Relaxed structures from a DFT study of these cases:
- an O vacancy near the interface of amorphous HfO2 on amorphous InGaZn4O7
- an O vacancy with added F near the interface of amorphous HfO2 on amorphous InGaZn4O7

They can include metastable forms and reference structures, such as a clean host or a free molecule. Learned potentials proposed many of the starting structures, and made any amorphous part.

A periodic cell (FGa11Hf40In11O156Zn44, net moment 1 μB), relaxed in r2SCAN:
263
Lattice="11 0 0 0 11 0 0 0 26.5684" pbc="T T T"
O 4.389 8.606 0.126
O 10.947 7.105 0.547
O 2.955 6.457 0.651
In 1.468 2.504 0.856
O 6.767 8.958 0.913
O 9.71 9.482 0.871
Zn 7.334 7.097 1.11
Zn 0.14 10.78 1.054
O 6.169 5.538 1.31
Zn 5.887 1.784 1.442
Zn 2.861 8.354 1.444
O 1.87 9.961 1.404
O 1.282 4.468 1.474
O 5.166 10.966 1.524
In 7.983 10.497 1.592
O 10.847 1.558 2.025
Zn 4.417 5.988 1.973
Zn 3.317 0.042 2.147
Zn 10.158 7.91 2.177
O 7.782 1.429 2.313
O 2.615 1.838 2.482
Zn 5.532 9.121 2.508
O 5.374 3.239 2.576
O 8.891 4.106 2.661
Zn 6.915 4.344 2.685
Ga 9.286 2.341 2.78
O 8.414 7.24 2.775
O 4.225 7.785 2.864
Zn 1.45 5.156 3.227
O 3.433 5.402 3.607
O 0.098 6.496 3.645
O 7.038 9.94 3.579
Zn 0.97 1.815 3.72
In 3.719 3.198 3.751
O 10.247 9.159 3.903
O 3.974 10.558 4.004
In 9.035 5.688 4.105
Zn 5.775 0.222 4.374
O 1.696 3.505 4.446
O 9.942 1.853 4.521
Zn 8.202 8.674 4.454
O 7.084 4.854 4.611
Ga 3.6 7.03 4.594
O 2.174 8.341 4.56
Zn 10.126 10.915 4.742
Ga 0.388 7.943 4.764
O 5.019 2.038 5.03
O 1.252 0.278 5.097
Ga 2.724 10.014 5.17
Zn 6.367 3.333 5.461
O 8.251 7.173 5.66
O 5.034 7.368 5.696
Zn 1.042 4.672 5.922
O 10.041 4.94 5.852
Zn 9.552 3.047 6.107
Zn 6.506 6.122 6.063
O 8.896 10.33 6.13
O 2.372 6.082 6.262
O 5.996 10.82 6.379
Ga 1.165 1.343 6.64
O 0.081 7.915 6.576
O 7.761 2.383 6.729
Zn 5.354 8.963 6.73
Zn 4.664 1.282 6.765
Ga 7.686 0.461 6.926
O 5.348 4.5 6.867
O 3.268 9.464 6.891
O 0.447 2.989 6.955
In 9.456 6.543 7.291
O 2.836 1.111 7.397
Zn 10.21 9.526 7.418
Zn 3.703 5.292 7.471
Zn 1.989 7.662 7.539
O 0.056 0.31 7.711
O 7.649 5.492 7.986
O 6.34 8.324 8.338
In 6.587 3.616 8.381
O 5.214 1.993 8.51
Ga 2.65 10.451 8.469
O 7.695 0.224 8.746
Zn 0.652 3.897 8.734
O 10.677 5.564 8.74
O 9.439 8.32 8.827
O 1.429 9.089 8.845
O 2.606 4.147 8.887
O 3.475 6.904 8.851
Zn 3.306 2.349 9.19
Ga 0.217 0.953 9.428
Zn 4.628 8.36 9.441
Zn 5.762 0.491 9.583
In 6.695 6.442 9.569
O 4.181 10.25 9.6
O 2.018 0.774 9.829
In 7.714 9.302 9.805
O 10.685 2.635 9.875
O 5.327 4.882 10.037
Zn 8.245 1.316 10.421
O 7.334 3.07 10.384
In 3.274 5.509 10.447
Ga 10.187 6.107 10.376
In 0.002 9 10.397
O 10.096 10.927 10.43
O 8.408 6.084 10.912
O 6.059 7.986 10.85
O 4.009 2.129 11.054
O 6.901 10.961 11.105
O 0.487 7.091 11.176
Zn 5.528 3.343 11.346
In 3.332 0.014 11.53
O 8.954 8.854 11.519
Zn 8.248 4.253 11.6
F 10.403 4.567 11.666
Zn 10.731 2.445 11.785
O 1.586 9.799 11.925
O 2.2 4.645 12.095
O 3.732 6.867 12.124
Zn 2.135 7.988 12.194
O 9.031 1.602 12.323
Zn 9.337 10.617 12.277
Zn 2.7 2.716 12.392
Zn 8.309 7.399 12.59
Ga 5.188 7.954 12.56
O 4.7 9.734 12.581
O 1.018 1.815 12.993
Zn 6.359 10.799 12.957
Zn 0.621 5.559 13.111
O 5.138 4.029 13.159
O 6.556 7.039 13.43
O 3.723 0.937 13.472
O 8.196 4.125 13.516
Zn 3.492 5.15 13.604
Zn 1.05 10.871 13.724
O 6.534 1.639 13.803
O 9.624 6.653 13.845
O 1.433 7.215 13.805
Ga 8.259 2.3 13.911
O 10.213 9.994 13.885
Zn 6.474 5.092 13.984
O 7.179 9.606 14.281
O 2.938 3.222 14.375
Zn 10.76 8.156 14.363
O 10.935 4.295 14.559
Zn 4.085 10.278 14.614
Hf 4.792 2.252 14.682
O 4.532 8.239 14.75
O 2.191 9.751 14.914
Hf 1.128 2.72 14.998
O 9.344 1.545 15.193
Hf 9.288 5.268 15.336
O 3.103 5.773 15.431
Hf 8.756 10.333 15.387
Hf 2.608 7.74 15.465
Hf 6.517 7.86 15.54
O 0.99 0.885 15.622
O 7.282 5.903 15.599
O 4.765 0.716 16.037
O 5.099 3.794 16.028
O 8.493 8.342 16.097
O 8.203 3.748 16.189
O 0.666 7.951 16.184
O 7.538 0.484 16.529
O 10.261 10.002 16.637
O 1.831 3.347 16.803
Hf 1.323 10.303 16.891
O 5.39 6.593 17.008
O 5.903 9.124 17.024
Hf 3.391 4.662 17.126
O 9.831 6.026 17.1
Hf 8.739 2.072 17.238
O 2.92 8.816 17.221
Hf 6.61 4.722 17.371
Hf 10.121 8.03 17.487
Hf 5.855 0.097 17.672
O 1.967 0.724 18.1
O 10.25 3.525 18.051
Hf 4.493 7.947 18.203
O 10.177 1.039 18.295
O 7.253 2.895 18.326
O 2.982 6.259 18.309
Hf 0.914 2.322 18.521
O 4.896 4.29 18.496
O 7.698 5.82 18.717
O 0.346 9.399 18.665
O 8.751 8.683 18.911
O 7.522 0.332 18.989
O 4.754 9.899 18.982
O 5.101 1.509 19.21
O 2.323 3.824 19.207
Hf 9.573 5.119 19.182
O 0.262 6.83 19.285
Hf 9.372 10.615 19.575
O 5.642 7.426 19.838
Hf 4.193 3.246 20.087
Hf 1.834 5.685 20.087
Hf 7.216 2.006 20.328
Hf 7.668 7.71 20.306
O 8.659 3.646 20.377
Hf 1.084 8.8 20.398
O 0.638 2.01 20.519
O 2.75 7.577 20.622
O 2.402 10.331 20.583
Hf 4.363 10.989 20.568
O 10.952 4.678 20.732
O 8.992 1.134 20.848
O 8.976 6.409 20.934
O 5.899 3.434 21.106
O 10.883 10.362 21.065
O 3.341 1.689 21.191
O 3.565 5.001 21.192
O 8.357 9.525 21.281
O 6.174 0.526 21.428
Hf 10.021 2.752 21.573
Hf 4.691 7.384 21.678
Hf 1.588 0.739 21.861
O 4.71 9.454 21.895
O 10.957 7.988 22.055
O 6.71 7.996 22.164
O 1.401 5.937 22.31
Hf 10.209 5.905 22.479
O 5.746 5.89 22.637
O 7.847 2.542 22.66
Hf 6.592 10.047 22.726
O 1.721 3.229 22.946
Hf 9.894 9.875 22.861
O 10.835 1.158 22.951
Hf 6.538 4.073 22.979
O 1.624 9.722 23.02
Hf 2.938 4.663 23.138
O 10.297 3.952 23.203
O 8.271 5.49 23.44
O 3.57 7.291 23.366
Hf 1.539 7.707 23.465
O 4.617 3.481 23.629
O 8.286 10.895 23.557
O 2.362 0.984 23.802
O 8.839 8.269 23.78
Hf 7.106 7.081 24.1
O 5.726 0.592 24.224
Hf 0.532 2.463 24.502
O 10.951 6.721 24.467
O 6.061 8.893 24.506
Hf 7.749 1.506 24.663
O 2.447 5.671 24.847
O 10.772 9.682 24.753
Hf 4.061 1.882 24.858
Zn 9.135 4.144 24.901
O 7.181 3.578 24.973
Hf 1.841 10.422 25.034
O 9.538 2.096 25.108
O 5.597 6.106 25.248
O 2.135 8.396 25.29
Hf 3.906 7.147 25.474
O 2.396 2.914 25.59
Hf 9.846 8.097 25.648
O 10.978 4.106 25.736
O 3.67 0.026 25.77
O 8.183 7 25.91
O 0.808 0.886 26.053
Hf 5.56 10.176 26.071
O 7.292 0.373 26.313
Zn 5.908 4.393 26.271
O 5.119 2.59 26.376
Hf 1.092 5.635 26.409

A periodic cell (FGa11Hf40In11O156Zn44, charge +1), relaxed in r2SCAN:
263
Lattice="11 0 0 0 11 0 0 0 26.5684" pbc="T T T"
O 4.4 8.612 0.14
O 10.971 7.11 0.559
O 2.96 6.467 0.655
In 1.456 2.501 0.85
O 6.794 8.957 0.879
O 9.718 9.483 0.876
Zn 0.156 10.768 1.04
Zn 7.335 7.085 1.076
O 6.165 5.53 1.316
Zn 5.881 1.776 1.429
Zn 2.834 8.355 1.39
O 1.303 4.465 1.483
O 1.844 9.943 1.526
O 5.16 10.958 1.54
In 7.992 10.503 1.571
Zn 4.402 5.972 1.95
O 10.841 1.546 2.039
Zn 3.316 0.034 2.166
Zn 10.171 7.92 2.167
O 7.767 1.41 2.354
Zn 5.543 9.113 2.433
O 2.601 1.832 2.491
O 5.367 3.222 2.596
O 8.886 4.073 2.654
Zn 6.912 4.321 2.656
O 8.426 7.225 2.747
Ga 9.283 2.31 2.793
O 4.24 7.792 2.838
Zn 1.45 5.141 3.234
O 3.421 5.416 3.629
O 7.037 9.914 3.564
Zn 0.968 1.783 3.716
In 3.702 3.191 3.748
O 0.092 6.457 3.682
O 10.244 9.125 3.928
O 3.948 10.543 4.035
In 9.021 5.662 4.061
Zn 5.765 0.178 4.347
Zn 8.194 8.629 4.393
O 9.934 1.817 4.546
O 1.688 3.476 4.479
Ga 3.642 7.088 4.509
O 7.075 4.815 4.6
O 2.165 8.315 4.627
Ga 0.374 7.903 4.793
Zn 10.105 10.873 4.784
O 4.997 1.993 5.007
O 1.22 0.267 5.136
Ga 2.695 10.015 5.191
Zn 6.354 3.273 5.38
O 8.194 7.137 5.604
O 4.983 7.344 5.731
O 9.986 4.896 5.834
Zn 0.998 4.649 5.928
Zn 6.449 6.077 6.02
Zn 9.515 3.007 6.112
O 8.923 10.272 6.204
O 2.247 6.05 6.383
O 5.991 10.794 6.37
Ga 1.115 1.384 6.644
O 0.026 7.863 6.603
Zn 4.631 1.242 6.732
O 7.723 2.34 6.708
Zn 5.344 8.951 6.734
O 5.246 4.451 6.788
Ga 7.685 0.412 6.932
O 3.256 9.479 6.918
O 0.41 3.027 7.025
In 9.367 6.471 7.206
O 2.796 1.141 7.377
Zn 3.659 5.297 7.452
Zn 2.003 7.699 7.53
Zn 10.304 9.51 7.498
O 10.945 0.423 7.719
O 7.523 5.489 7.924
In 6.473 3.608 8.296
O 6.312 8.338 8.352
O 5.158 1.963 8.476
Ga 2.623 10.529 8.458
O 1.305 9.222 8.73
O 7.67 0.185 8.755
Zn 0.649 4.033 8.777
O 9.379 8.15 8.816
O 2.57 4.18 8.92
O 10.292 5.417 8.897
O 3.45 6.961 8.877
Zn 3.294 2.385 9.212
Ga 0.136 1.108 9.415
Zn 4.614 8.404 9.484
Zn 5.756 0.497 9.562
In 6.651 6.449 9.572
O 4.128 10.294 9.604
O 1.941 0.862 9.824
In 7.68 9.299 9.837
O 10.552 2.77 9.923
O 5.3 4.873 9.969
Ga 9.998 6.836 10.094
O 7.43 3.129 10.179
Zn 9.028 4.266 10.256
O 10.086 10.992 10.416
Zn 8.192 1.339 10.457
In 3.278 5.545 10.459
In 0.267 9.301 10.559
O 8.411 6.133 10.793
O 6.064 8.021 10.856
O 4.081 2.186 11.042
O 0.535 7.271 10.983
O 6.88 10.977 11.108
Zn 5.671 3.434 11.344
O 9.01 8.812 11.452
In 3.421 0.116 11.559
F 10.412 4.539 11.781
Zn 10.673 2.547 11.931
O 1.738 9.863 11.967
O 2.237 4.697 12.089
O 3.796 6.909 12.09
Zn 2.218 8.01 12.209
O 9.011 1.573 12.308
Zn 9.257 10.591 12.28
Zn 2.748 2.778 12.392
Zn 8.359 7.292 12.541
Ga 5.224 8.005 12.62
O 4.738 9.787 12.572
O 1.063 1.867 12.989
Zn 6.365 10.86 12.992
O 5.187 4.086 13.122
Zn 0.551 5.592 13.071
O 6.617 7.068 13.417
O 3.741 0.987 13.485
Zn 3.539 5.19 13.606
O 8.311 4.175 13.667
O 1.447 7.229 13.746
O 6.548 1.697 13.763
O 9.688 6.675 13.82
O 10.255 10.023 13.827
Zn 1.054 10.965 13.79
Ga 8.279 2.373 13.868
Zn 6.617 5.099 13.88
O 7.243 9.649 14.236
O 3.002 3.279 14.363
Zn 10.78 8.191 14.358
O 0.014 4.335 14.61
Zn 4.101 10.315 14.634
Hf 4.84 2.301 14.694
O 4.564 8.255 14.683
O 2.203 9.783 14.907
Hf 1.207 2.783 15.023
O 9.317 1.563 15.174
Hf 9.305 5.258 15.305
O 3.139 5.809 15.425
Hf 2.609 7.76 15.438
Hf 8.788 10.378 15.37
Hf 6.554 7.86 15.536
O 1.012 0.942 15.641
O 7.305 5.929 15.609
O 4.804 0.736 16.016
O 5.141 3.816 16.036
O 8.511 8.373 16.082
O 0.685 7.896 16.15
O 8.255 3.805 16.305
O 7.574 0.473 16.556
O 10.326 9.994 16.564
O 1.905 3.376 16.824
Hf 1.357 10.33 16.904
O 5.399 6.597 17
O 5.908 9.131 16.999
Hf 3.444 4.71 17.134
O 9.828 6.038 17.132
Hf 8.768 2.089 17.239
O 2.938 8.823 17.188
Hf 6.645 4.739 17.377
Hf 10.137 8.035 17.457
Hf 5.877 0.102 17.676
O 2.005 0.742 18.107
O 10.291 3.521 18.079
Hf 4.508 7.955 18.192
O 10.194 1.023 18.286
O 7.257 2.857 18.336
O 3.01 6.281 18.332
Hf 0.944 2.338 18.535
O 4.922 4.295 18.508
O 0.372 9.403 18.632
O 7.698 5.839 18.754
O 8.782 8.674 18.907
O 7.51 0.291 19.018
O 4.762 9.902 18.968
O 5.107 1.507 19.214
O 2.336 3.83 19.242
Hf 9.589 5.132 19.181
O 0.301 6.852 19.316
Hf 9.376 10.615 19.571
O 5.645 7.43 19.831
Hf 4.208 3.244 20.089
Hf 1.852 5.688 20.11
Hf 7.221 1.995 20.322
Hf 7.679 7.693 20.286
O 8.665 3.647 20.377
Hf 1.082 8.782 20.379
O 0.643 2.007 20.521
O 2.407 10.322 20.567
Hf 4.367 10.982 20.563
O 10.959 4.684 20.741
O 2.751 7.581 20.655
O 9 1.13 20.846
O 8.998 6.412 20.937
O 5.912 3.422 21.116
O 10.889 10.347 21.054
O 3.346 1.682 21.188
O 3.601 5.023 21.203
O 8.363 9.519 21.285
O 6.174 0.523 21.437
Hf 10.021 2.751 21.571
Hf 4.702 7.368 21.671
Hf 1.595 0.727 21.844
O 4.72 9.44 21.886
O 10.967 7.984 22.066
O 6.723 7.979 22.155
O 1.417 5.933 22.322
Hf 10.227 5.898 22.475
O 7.872 2.532 22.673
O 5.759 5.882 22.661
Hf 6.6 10.032 22.709
Hf 9.895 9.866 22.849
O 10.849 1.15 22.95
O 1.748 3.248 22.956
Hf 6.556 4.063 22.977
O 1.642 9.725 23.009
Hf 2.97 4.673 23.145
O 10.317 3.94 23.212
O 8.288 5.477 23.438
O 3.585 7.286 23.37
Hf 1.555 7.71 23.457
O 4.636 3.477 23.641
O 8.288 10.875 23.568
O 2.372 0.994 23.791
O 8.851 8.254 23.78
Hf 7.119 7.068 24.087
O 5.726 0.586 24.24
Hf 0.546 2.47 24.486
O 10.98 6.714 24.484
O 6.056 8.881 24.503
Hf 7.768 1.503 24.652
O 10.784 9.672 24.745
Hf 4.063 1.881 24.858
Zn 9.144 4.139 24.904
O 2.478 5.669 24.864
O 7.189 3.569 24.977
Hf 1.842 10.428 25
O 9.552 2.088 25.112
O 5.613 6.112 25.266
O 2.155 8.41 25.289
Hf 3.927 7.157 25.465
O 2.396 2.908 25.596
Hf 9.863 8.084 25.637
O 3.663 0.021 25.777
O 10.987 4.099 25.752
O 8.207 6.976 25.903
Hf 5.563 10.182 26.045
O 0.82 0.873 26.063
O 7.275 0.402 26.33
Zn 5.904 4.389 26.252
O 5.104 2.599 26.391
Hf 1.102 5.631 26.401

A periodic cell (FGa11Hf40In11O156Zn44, charge +1), relaxed in r2SCAN:
263
Lattice="11 0 0 0 11 0 0 0 26.5684" pbc="T T T"
O 4.393 8.611 0.136
O 10.957 7.111 0.555
O 2.959 6.466 0.651
In 1.472 2.505 0.854
O 6.78 8.963 0.906
O 9.717 9.488 0.877
Zn 0.157 10.777 1.049
Zn 7.337 7.098 1.104
O 6.173 5.539 1.319
Zn 5.894 1.788 1.436
Zn 2.853 8.359 1.425
O 1.297 4.47 1.48
O 1.858 9.955 1.494
O 5.168 10.97 1.534
In 7.99 10.508 1.581
O 10.855 1.561 2.032
Zn 4.415 5.994 1.96
Zn 3.323 0.045 2.163
Zn 10.165 7.918 2.175
O 7.788 1.429 2.326
O 2.619 1.845 2.487
Zn 5.541 9.13 2.484
O 5.39 3.231 2.598
O 8.898 4.105 2.674
Zn 6.923 4.348 2.686
Ga 9.295 2.34 2.781
O 8.422 7.239 2.781
O 4.24 7.795 2.858
Zn 1.46 5.157 3.231
O 3.439 5.416 3.619
O 7.044 9.939 3.58
Zn 0.979 1.816 3.721
In 3.722 3.202 3.747
O 0.104 6.487 3.665
O 10.249 9.154 3.918
O 3.976 10.563 4.024
In 9.042 5.686 4.109
Zn 5.78 0.215 4.372
Zn 8.199 8.654 4.427
O 9.947 1.852 4.528
O 1.706 3.504 4.461
O 7.089 4.854 4.621
Ga 3.634 7.062 4.56
O 2.183 8.332 4.59
Zn 10.121 10.913 4.737
Ga 0.393 7.937 4.775
O 5.015 2.038 5.038
O 1.254 0.279 5.106
Ga 2.723 10.016 5.179
Zn 6.356 3.335 5.45
O 8.248 7.174 5.666
O 5.027 7.367 5.717
Zn 1.031 4.663 5.933
O 10.03 4.933 5.864
Zn 9.545 3.042 6.106
Zn 6.505 6.123 6.063
O 8.901 10.358 6.142
O 2.332 6.064 6.321
O 5.998 10.821 6.385
Ga 1.163 1.339 6.647
O 0.067 7.917 6.583
O 7.752 2.392 6.74
Zn 5.352 8.968 6.743
Zn 4.657 1.273 6.765
Ga 7.68 0.47 6.937
O 5.343 4.5 6.869
O 3.275 9.478 6.9
O 0.435 2.977 6.966
In 9.45 6.543 7.295
O 2.834 1.122 7.41
Zn 10.194 9.527 7.416
Zn 3.701 5.293 7.473
Zn 1.977 7.644 7.555
O 0.08 0.29 7.726
O 7.635 5.497 7.995
In 6.573 3.623 8.383
O 6.338 8.328 8.35
O 5.219 1.992 8.505
Ga 2.645 10.447 8.474
Zn 0.651 3.894 8.741
O 10.658 5.552 8.742
O 7.694 0.226 8.754
O 9.427 8.318 8.824
O 2.603 4.142 8.902
O 3.496 6.897 8.865
O 1.44 9.07 8.855
Zn 3.304 2.342 9.19
Ga 0.219 0.945 9.439
Zn 4.627 8.363 9.466
Zn 5.754 0.5 9.594
In 6.693 6.449 9.579
O 4.182 10.25 9.6
O 2.018 0.764 9.837
In 7.711 9.306 9.815
O 10.688 2.627 9.878
O 5.336 4.874 10.029
Zn 8.242 1.309 10.432
O 7.336 3.066 10.371
Ga 10.182 6.098 10.382
In 0 8.993 10.397
O 10.093 10.915 10.428
In 3.283 5.503 10.453
O 8.403 6.075 10.906
O 6.065 7.981 10.862
O 4.021 2.12 11.041
O 6.893 10.957 11.105
O 0.486 7.086 11.16
Zn 5.533 3.334 11.347
In 3.326 0.004 11.533
O 8.954 8.848 11.515
Zn 8.244 4.246 11.598
F 10.404 4.562 11.656
Zn 10.731 2.441 11.792
O 1.581 9.787 11.913
O 2.211 4.631 12.085
O 3.732 6.871 12.102
Zn 2.133 7.982 12.196
O 9.029 1.595 12.317
Zn 9.347 10.609 12.284
Zn 2.713 2.698 12.394
Zn 8.308 7.401 12.598
Ga 5.182 7.949 12.589
O 4.701 9.732 12.569
O 1.025 1.801 12.981
Zn 6.358 10.793 12.963
O 5.135 4.027 13.143
Zn 0.625 5.542 13.118
O 6.562 7.022 13.426
O 3.723 0.933 13.458
O 8.19 4.111 13.502
Zn 3.487 5.131 13.61
Zn 1.049 10.86 13.729
O 6.533 1.636 13.792
O 9.63 6.639 13.831
O 1.438 7.195 13.796
Ga 8.261 2.29 13.918
O 10.219 9.976 13.883
Zn 6.47 5.078 13.99
O 7.196 9.595 14.265
O 2.938 3.21 14.37
Zn 10.764 8.136 14.37
O 10.933 4.274 14.538
Zn 4.084 10.272 14.612
Hf 4.794 2.244 14.684
O 4.542 8.224 14.715
O 2.197 9.732 14.898
Hf 1.129 2.705 14.997
O 9.356 1.529 15.184
Hf 9.288 5.254 15.326
O 3.107 5.761 15.425
Hf 8.766 10.315 15.393
Hf 2.615 7.728 15.461
Hf 6.526 7.849 15.541
O 1.001 0.866 15.61
O 7.286 5.89 15.594
O 4.764 0.704 16.025
O 5.103 3.789 16.015
O 8.499 8.327 16.094
O 8.203 3.727 16.167
O 0.676 7.929 16.177
O 7.543 0.474 16.52
O 10.275 9.982 16.64
O 1.828 3.339 16.795
Hf 1.334 10.29 16.892
O 5.394 6.593 16.998
O 5.903 9.121 17.012
Hf 3.388 4.657 17.128
O 9.83 6.01 17.081
Hf 8.743 2.063 17.235
O 2.937 8.816 17.202
Hf 6.616 4.715 17.366
Hf 10.139 8.006 17.496
Hf 5.859 0.092 17.667
O 10.248 3.514 18.047
O 1.968 0.72 18.095
Hf 4.5 7.944 18.201
O 10.182 1.026 18.29
O 7.259 2.894 18.318
O 2.982 6.262 18.299
Hf 0.913 2.318 18.519
O 4.899 4.288 18.485
O 7.704 5.816 18.704
O 0.38 9.368 18.663
O 8.765 8.679 18.91
O 7.524 0.333 18.981
O 4.761 9.898 18.979
O 5.109 1.511 19.204
O 2.323 3.829 19.195
Hf 9.578 5.117 19.176
O 0.234 6.786 19.25
Hf 9.369 10.614 19.575
O 5.647 7.422 19.836
Hf 4.195 3.253 20.085
Hf 1.827 5.686 20.081
Hf 7.217 2.009 20.322
Hf 7.673 7.712 20.305
O 8.657 3.645 20.378
Hf 1.102 8.823 20.415
O 0.635 2.017 20.517
O 2.747 7.576 20.615
O 2.409 10.348 20.582
Hf 4.372 10.996 20.563
O 10.949 4.676 20.741
O 8.989 1.133 20.847
O 8.972 6.405 20.933
O 5.902 3.437 21.104
O 10.883 10.371 21.061
O 3.346 1.699 21.181
O 3.562 5 21.189
O 8.357 9.526 21.28
O 6.178 0.53 21.429
Hf 10.014 2.754 21.577
Hf 4.694 7.386 21.677
Hf 1.592 0.758 21.856
O 4.713 9.456 21.889
O 10.956 7.987 22.053
O 6.712 7.996 22.166
O 1.402 5.939 22.31
Hf 10.209 5.903 22.474
O 5.742 5.892 22.645
O 7.852 2.544 22.665
Hf 6.591 10.048 22.725
O 1.721 3.228 22.943
Hf 9.895 9.878 22.858
O 10.841 1.159 22.957
Hf 6.538 4.075 22.977
O 1.621 9.72 23.002
Hf 2.937 4.663 23.135
O 10.298 3.951 23.212
O 8.271 5.491 23.441
O 3.568 7.299 23.363
Hf 1.536 7.705 23.467
O 4.617 3.483 23.631
O 8.286 10.893 23.56
O 2.383 0.986 23.789
O 8.84 8.271 23.784
Hf 7.11 7.082 24.099
O 5.723 0.594 24.231
Hf 0.527 2.474 24.502
O 10.955 6.721 24.476
O 6.051 8.893 24.508
Hf 7.753 1.511 24.659
O 10.778 9.682 24.749
O 2.451 5.68 24.848
Hf 4.063 1.887 24.861
Zn 9.131 4.152 24.905
O 7.178 3.579 24.974
Hf 1.842 10.43 25.006
O 9.539 2.098 25.116
O 5.601 6.114 25.257
O 2.144 8.412 25.288
Hf 3.913 7.159 25.467
O 2.39 2.919 25.586
Hf 9.851 8.097 25.646
O 10.975 4.11 25.747
O 3.662 0.029 25.78
O 8.191 6.997 25.912
O 0.817 0.882 26.056
Hf 5.556 10.183 26.065
O 7.28 0.392 26.321
Zn 5.906 4.399 26.267
O 5.108 2.603 26.39
Hf 1.095 5.637 26.409
